Relaxed structures: C2/m AlNbO4(001) on P63mc CdS(10-10)

5 cells of AlNbO4(001) on 4 of CdS(10-10), with [130] along [1-210]; the film is strained by +1.1% and −2.4% in the plane and +0.5% along its normal. The learned potential PET-MAD placed the film on the substrate, for up to three pairs of terminations. DFT then relaxed up to 6 Å on each side of the interface, with the rest of the substrate held and the rest of the film rigid, and the same atoms of each slab alone.

The interface (30 Al, 48 Cd, 30 Nb, 120 O and 48 S atoms), relaxed in r2SCAN+rVV10:
276
Lattice="-8.2985 0 0 -4.1492 -13.5215 0 0 0 51.84" pbc="T T F"
S -10.373 -9.503 6.723
S -6.224 -9.503 6.723
S -6.224 -2.742 6.723
S -2.075 -2.742 6.723
Cd -10.37 -7.217 7.475
Cd -6.221 -7.217 7.475
Cd -6.221 -0.456 7.475
Cd -2.071 -0.456 7.475
Cd -8.298 -10.157 7.963
Cd -4.149 -10.157 7.963
Cd -8.298 -3.396 7.963
Cd -4.149 -3.396 7.963
S -8.297 -12.747 8.112
S -4.147 -12.747 8.112
S -8.297 -5.986 8.112
S -4.147 -5.986 8.112
S -8.298 -9.345 10.429
S -4.149 -9.345 10.429
S -8.298 -2.584 10.429
S -4.149 -2.584 10.429
Cd -8.298 -6.808 10.531
Cd -4.149 -6.808 10.531
Cd -8.298 -0.048 10.531
Cd -4.149 -0.048 10.531
S -10.373 -12.679 11.655
S -6.224 -12.679 11.655
Cd -10.373 -10.138 11.655
Cd -6.224 -10.138 11.655
S -6.224 -5.918 11.655
S -2.075 -5.918 11.655
Cd -6.224 -3.378 11.655
Cd -2.075 -3.378 11.655
Cd -10.373 -13.519 14.051
Cd -6.224 -13.519 14.051
S -10.373 -9.299 14.051
S -6.224 -9.299 14.051
Cd -6.224 -6.758 14.051
Cd -2.075 -6.758 14.051
S -6.224 -2.538 14.051
S -2.075 -2.538 14.051
S -8.298 -12.679 15.248
S -4.149 -12.679 15.248
Cd -8.299 -10.138 15.248
Cd -4.149 -10.138 15.248
S -8.298 -5.918 15.248
S -4.149 -5.918 15.248
Cd -8.299 -3.378 15.248
Cd -4.149 -3.378 15.248
Cd -8.299 -13.519 17.644
Cd -4.149 -13.519 17.644
S -8.299 -9.299 17.644
S -4.149 -9.299 17.644
Cd -8.299 -6.758 17.644
Cd -4.149 -6.758 17.644
S -8.298 -2.538 17.644
S -4.149 -2.538 17.644
S -10.373 -12.679 18.842
S -6.224 -12.679 18.842
Cd -10.373 -10.138 18.842
Cd -6.224 -10.138 18.842
S -6.224 -5.918 18.842
S -2.075 -5.918 18.842
Cd -6.224 -3.378 18.842
Cd -2.075 -3.378 18.842
Cd -10.373 -13.519 21.237
Cd -6.224 -13.519 21.237
S -10.373 -9.299 21.237
S -6.224 -9.299 21.237
Cd -6.224 -6.758 21.237
Cd -2.075 -6.758 21.237
S -6.224 -2.538 21.237
S -2.075 -2.538 21.237
S -8.291 -12.617 22.331
S -4.143 -12.626 22.404
Cd -8.297 -10.077 22.428
S -8.311 -5.937 22.392
Cd -4.138 -3.451 22.415
Cd -8.305 -3.414 22.387
Cd -4.145 -10.071 22.487
S -4.168 -5.985 22.468
Cd -3.935 -0.063 24.619
S -8.499 -2.483 24.737
Cd -12.378 -13.486 24.789
S -8.199 -9.262 24.838
Cd -8.44 -6.677 24.814
S -4.109 -2.578 24.825
Cd -4.4 -6.683 24.944
S -3.963 -9.304 24.953
Cd -6.35 -3.183 25.703
Cd -10.127 -10.538 25.843
Cd -6.109 -10.316 25.782
S -10.164 -13.016 25.9
S -2.242 -5.892 25.917
S -6.163 -12.824 26.01
S -6.467 -5.684 25.963
Cd -2.102 -3.39 26.166
O -6.673 -2.124 28.027
O -5.901 -10.164 28.135
O -8.89 -10.063 28.06
O -1.375 -1.983 28.059
O -3.685 -4.491 28.192
O -3.433 -9.889 28.328
O -6.217 -7.433 28.309
O -9.038 -4.678 28.267
O -4.286 -1.665 28.258
Al -5.756 -0.356 28.342
O -11.423 -12.823 28.402
O -8.336 -12.789 28.435
O -3.324 -7.488 28.375
O -9.169 -7.169 28.418
Al -2.335 -5.809 28.356
Al -4.858 -8.557 28.546
Al -7.481 -11.177 28.622
Al -8.219 -3.065 28.566
Nb -10.096 -8.822 28.839
Nb -7.482 -6.183 28.768
O -6.631 -4.431 28.763
Nb -2.63 -0.719 28.777
Nb -4.303 -11.566 28.926
Nb -5.02 -3.41 28.856
O -5.995 -12.48 28.968
O -2.426 -5.714 30.24
O -5.826 -0.466 30.236
O -4.934 -8.598 30.334
O -8.269 -2.834 30.329
O -7.532 -10.821 30.367
O -2.563 -1.022 30.543
O -9.967 -8.977 30.612
O -7.496 -6.295 30.568
O -4.849 -3.406 30.634
O -4.054 -11.486 30.685
Nb -2.358 -5.794 32.024
Nb -5.689 -0.411 32.021
Nb -7.356 -11.178 32.115
Nb -4.85 -8.524 32.119
Nb -8.17 -3.078 32.105
O -8.165 -12.936 32.169
O -3.198 -7.524 32.273
O -8.991 -4.817 32.256
O -6.506 -2.13 32.35
O -5.69 -10.245 32.391
Al -7.555 -6.147 32.407
Al -2.587 -0.747 32.403
Al -4.229 -11.549 32.485
Al -10.053 -8.838 32.458
Al -5.051 -3.431 32.459
O -5.76 -12.666 32.629
O -6.577 -4.543 32.639
O -11.164 -12.78 32.677
O -3.263 -9.937 32.702
O -6.193 -7.358 32.69
O -9.081 -7.238 32.651
O -3.695 -4.659 32.682
O -1.222 -1.946 32.716
O -4.1 -1.817 32.682
O -8.708 -10.064 32.753
O -4.33 -11.458 34.426
O -7.21 -11.328 34.389
O -10.139 -8.754 34.426
O -4.721 -8.623 34.389
O -7.649 -6.049 34.426
O -2.231 -5.919 34.389
O -5.16 -3.345 34.426
O -8.04 -3.215 34.389
O -2.67 -0.641 34.426
O -5.551 -0.51 34.389
Al -5.854 -12.553 34.639
Al -3.364 -9.849 34.639
Al -9.173 -7.144 34.639
Al -6.683 -4.44 34.639
Al -4.194 -1.736 34.639
O -10.214 -11.175 34.809
O -7.725 -8.471 34.809
O -5.235 -5.767 34.809
O -2.746 -3.062 34.809
O -0.256 -0.358 34.809
Nb -11.041 -12.91 35.028
Nb -8.552 -10.206 35.028
Nb -6.062 -7.502 35.028
Nb -3.573 -4.797 35.028
Nb -1.083 -2.093 35.028
O -5.963 -12.43 36.469
O -3.474 -9.725 36.469
O -9.282 -7.021 36.469
O -6.793 -4.317 36.469
O -4.303 -1.612 36.469
O -10.931 -13.01 36.816
O -8.442 -10.305 36.816
O -5.952 -7.601 36.816
O -3.463 -4.897 36.816
O -0.973 -2.192 36.816
Nb -5.846 -12.527 38.257
Nb -3.356 -9.823 38.257
Nb -9.165 -7.119 38.257
Nb -6.676 -4.414 38.257
Nb -4.186 -1.71 38.257
O -4.19 -11.553 38.476
O -9.998 -8.849 38.476
O -7.509 -6.145 38.476
O -5.019 -3.44 38.476
O -2.53 -0.736 38.476
Al -11.039 -12.889 38.648
Al -8.549 -10.185 38.648
Al -6.06 -7.481 38.648
Al -3.57 -4.776 38.648
Al -1.081 -2.072 38.648
O -7.192 -11.41 38.898
O -10.075 -11.273 38.857
O -4.703 -8.705 38.898
O -7.585 -8.569 38.857
O -2.213 -6.001 38.898
O -5.096 -5.864 38.857
O -8.022 -3.297 38.898
O -2.606 -3.16 38.857
O -5.533 -0.592 38.898
O -8.415 -0.456 38.857
O -11.142 -12.784 40.622
O -5.717 -12.672 40.592
O -8.652 -10.08 40.622
O -3.228 -9.968 40.592
O -6.163 -7.375 40.622
O -9.037 -7.264 40.592
O -3.673 -4.671 40.622
O -6.547 -4.559 40.592
O -1.184 -1.967 40.622
O -4.058 -1.855 40.592
Al -10.169 -11.184 40.849
Al -7.679 -8.48 40.849
Al -5.189 -5.775 40.849
Al -2.7 -3.071 40.849
Al -0.21 -0.367 40.849
O -8.724 -12.501 40.971
O -6.235 -9.796 40.971
O -3.745 -7.092 40.971
O -9.554 -4.388 40.971
O -7.065 -1.683 40.971
Nb -7.062 -11.531 41.188
Nb -4.572 -8.827 41.188
Nb -2.083 -6.123 41.188
Nb -7.892 -3.418 41.188
Nb -5.402 -0.714 41.188
O -10.258 -11.099 42.703
O -7.768 -8.395 42.703
O -5.278 -5.691 42.703
O -2.789 -2.986 42.703
O -0.299 -0.282 42.703
O -6.968 -11.628 42.971
O -4.478 -8.924 42.971
O -1.988 -6.22 42.971
O -7.797 -3.515 42.971
O -5.308 -0.811 42.971
Nb -10.162 -11.184 44.492
Nb -7.672 -8.479 44.492
Nb -5.183 -5.775 44.492
Nb -2.693 -3.071 44.492
Nb -0.203 -0.367 44.492
Al -7.023 -11.564 44.766
Al -4.534 -8.86 44.766
Al -2.044 -6.155 44.766
Al -7.853 -3.451 44.766
Al -5.363 -0.747 44.766
O -11.005 -12.906 44.92
O -8.515 -10.201 44.92
O -6.025 -7.497 44.92
O -3.536 -4.793 44.92
O -1.046 -2.089 44.92
O -8.593 -12.621 45.016
O -6.104 -9.916 45.016
O -3.614 -7.212 45.016
O -9.423 -4.508 45.016
O -6.934 -1.803 45.016
O -5.668 -12.752 45.128
O -3.178 -10.047 45.128
O -8.987 -7.343 45.128
O -6.498 -4.639 45.128
O -4.008 -1.935 45.128

The strained slab of C2/m AlNbO4(001) alone (30 Al, 30 Nb and 120 O atoms), relaxed in r2SCAN+rVV10:
180
Lattice="-8.2985 0 0 -4.1492 -13.5215 0 0 0 30.24" pbc="T T F"
O -11.232 -12.692 6.636
O -8.742 -9.988 6.636
O -6.252 -7.284 6.636
O -3.763 -4.579 6.636
O -1.273 -1.875 6.636
O -8.302 -12.824 6.745
O -5.813 -10.119 6.745
O -3.323 -7.415 6.745
O -9.133 -4.711 6.746
O -6.643 -2.006 6.746
O -5.893 -12.535 6.844
O -3.404 -9.83 6.844
O -9.212 -7.126 6.844
O -6.723 -4.422 6.844
O -4.233 -1.718 6.844
Al -7.382 -11.177 6.993
Al -4.893 -8.473 6.993
Al -2.403 -5.769 6.993
Al -8.212 -3.065 6.993
Al -5.722 -0.36 6.993
Nb -4.245 -11.551 7.27
Nb -10.054 -8.847 7.27
Nb -7.565 -6.143 7.27
Nb -5.075 -3.439 7.27
Nb -2.585 -0.734 7.27
O -7.438 -11.116 8.793
O -4.948 -8.412 8.794
O -2.458 -5.707 8.793
O -8.268 -3.003 8.793
O -5.778 -0.298 8.793
O -4.152 -11.638 9.06
O -9.961 -8.934 9.06
O -7.472 -6.23 9.06
O -4.982 -3.526 9.06
O -2.492 -0.821 9.06
Nb -7.342 -11.212 10.576
Nb -4.853 -8.507 10.576
Nb -2.363 -5.803 10.576
Nb -8.172 -3.099 10.576
Nb -5.682 -0.394 10.576
O -8.17 -12.945 10.79
O -5.681 -10.24 10.79
O -3.191 -7.536 10.79
O -9 -4.832 10.79
O -6.51 -2.127 10.79
Al -4.238 -11.555 10.909
Al -10.047 -8.851 10.909
Al -7.557 -6.146 10.909
Al -5.068 -3.442 10.909
Al -2.578 -0.738 10.909
O -5.754 -12.658 11.137
O -3.265 -9.954 11.137
O -9.073 -7.25 11.137
O -6.584 -4.545 11.137
O -4.095 -1.841 11.137
O -11.178 -12.77 11.179
O -8.689 -10.066 11.179
O -6.199 -7.362 11.179
O -3.71 -4.657 11.179
O -1.22 -1.953 11.179
O -4.332 -11.463 12.904
O -7.212 -11.333 12.866
O -10.141 -8.759 12.904
O -4.723 -8.629 12.866
O -7.651 -6.055 12.904
O -2.233 -5.924 12.866
O -5.162 -3.35 12.904
O -8.042 -3.22 12.866
O -2.672 -0.646 12.904
O -5.553 -0.516 12.866
Al -5.855 -12.558 13.117
Al -3.366 -9.854 13.117
Al -9.175 -7.149 13.117
Al -6.685 -4.445 13.117
Al -4.196 -1.741 13.117
O -10.216 -11.18 13.287
O -7.727 -8.476 13.287
O -5.237 -5.772 13.287
O -2.748 -3.068 13.287
O -0.258 -0.363 13.287
Nb -11.043 -12.915 13.506
Nb -8.554 -10.211 13.506
Nb -6.064 -7.507 13.506
Nb -3.575 -4.802 13.506
Nb -1.085 -2.098 13.506
O -5.965 -12.435 14.947
O -3.475 -9.73 14.947
O -9.284 -7.026 14.947
O -6.795 -4.322 14.947
O -4.305 -1.618 14.947
O -10.933 -13.015 15.294
O -8.444 -10.31 15.294
O -5.954 -7.606 15.294
O -3.465 -4.902 15.294
O -0.975 -2.198 15.294
Nb -5.848 -12.532 16.735
Nb -3.358 -9.828 16.735
Nb -9.167 -7.124 16.735
Nb -6.678 -4.419 16.735
Nb -4.188 -1.715 16.735
O -4.191 -11.559 16.954
O -10 -8.854 16.954
O -7.511 -6.15 16.954
O -5.021 -3.446 16.954
O -2.532 -0.741 16.954
Al -11.041 -12.894 17.125
Al -8.551 -10.19 17.125
Al -6.062 -7.486 17.125
Al -3.572 -4.782 17.125
Al -1.083 -2.077 17.125
O -10.077 -11.278 17.335
O -7.587 -8.574 17.335
O -5.098 -5.87 17.335
O -2.608 -3.165 17.335
O -8.417 -0.461 17.335
O -7.194 -11.415 17.375
O -4.705 -8.71 17.375
O -2.215 -6.006 17.375
O -8.024 -3.302 17.375
O -5.535 -0.598 17.375
O -11.144 -12.789 19.099
O -5.719 -12.678 19.07
O -8.654 -10.085 19.099
O -3.229 -9.973 19.07
O -6.165 -7.381 19.099
O -9.038 -7.269 19.07
O -3.675 -4.676 19.099
O -6.549 -4.565 19.07
O -1.186 -1.972 19.099
O -4.059 -1.86 19.07
Al -10.171 -11.189 19.327
Al -7.681 -8.485 19.327
Al -5.191 -5.78 19.327
Al -2.702 -3.076 19.327
Al -0.212 -0.372 19.327
O -8.726 -12.506 19.449
O -6.237 -9.802 19.449
O -3.747 -7.097 19.449
O -9.556 -4.393 19.449
O -7.066 -1.689 19.449
Nb -7.064 -11.537 19.666
Nb -4.574 -8.832 19.666
Nb -2.085 -6.128 19.666
Nb -7.894 -3.424 19.666
Nb -5.404 -0.719 19.666
O -10.259 -11.105 21.18
O -7.77 -8.4 21.18
O -5.28 -5.696 21.18
O -2.791 -2.992 21.18
O -0.301 -0.287 21.18
O -6.969 -11.633 21.448
O -4.48 -8.929 21.448
O -1.99 -6.225 21.448
O -7.799 -3.52 21.448
O -5.31 -0.816 21.448
Nb -10.164 -11.189 22.97
Nb -7.674 -8.485 22.97
Nb -5.184 -5.78 22.97
Nb -2.695 -3.076 22.97
Nb -0.205 -0.372 22.97
Al -7.025 -11.569 23.244
Al -4.535 -8.865 23.244
Al -2.046 -6.161 23.244
Al -7.855 -3.456 23.244
Al -5.365 -0.752 23.244
O -11.006 -12.911 23.398
O -8.517 -10.207 23.398
O -6.027 -7.502 23.398
O -3.538 -4.798 23.398
O -1.048 -2.094 23.398
O -8.595 -12.626 23.494
O -6.106 -9.921 23.494
O -3.616 -7.217 23.494
O -9.425 -4.513 23.494
O -6.936 -1.809 23.494
O -5.67 -12.757 23.606
O -3.18 -10.053 23.606
O -8.989 -7.348 23.606
O -6.5 -4.644 23.606
O -4.01 -1.94 23.606
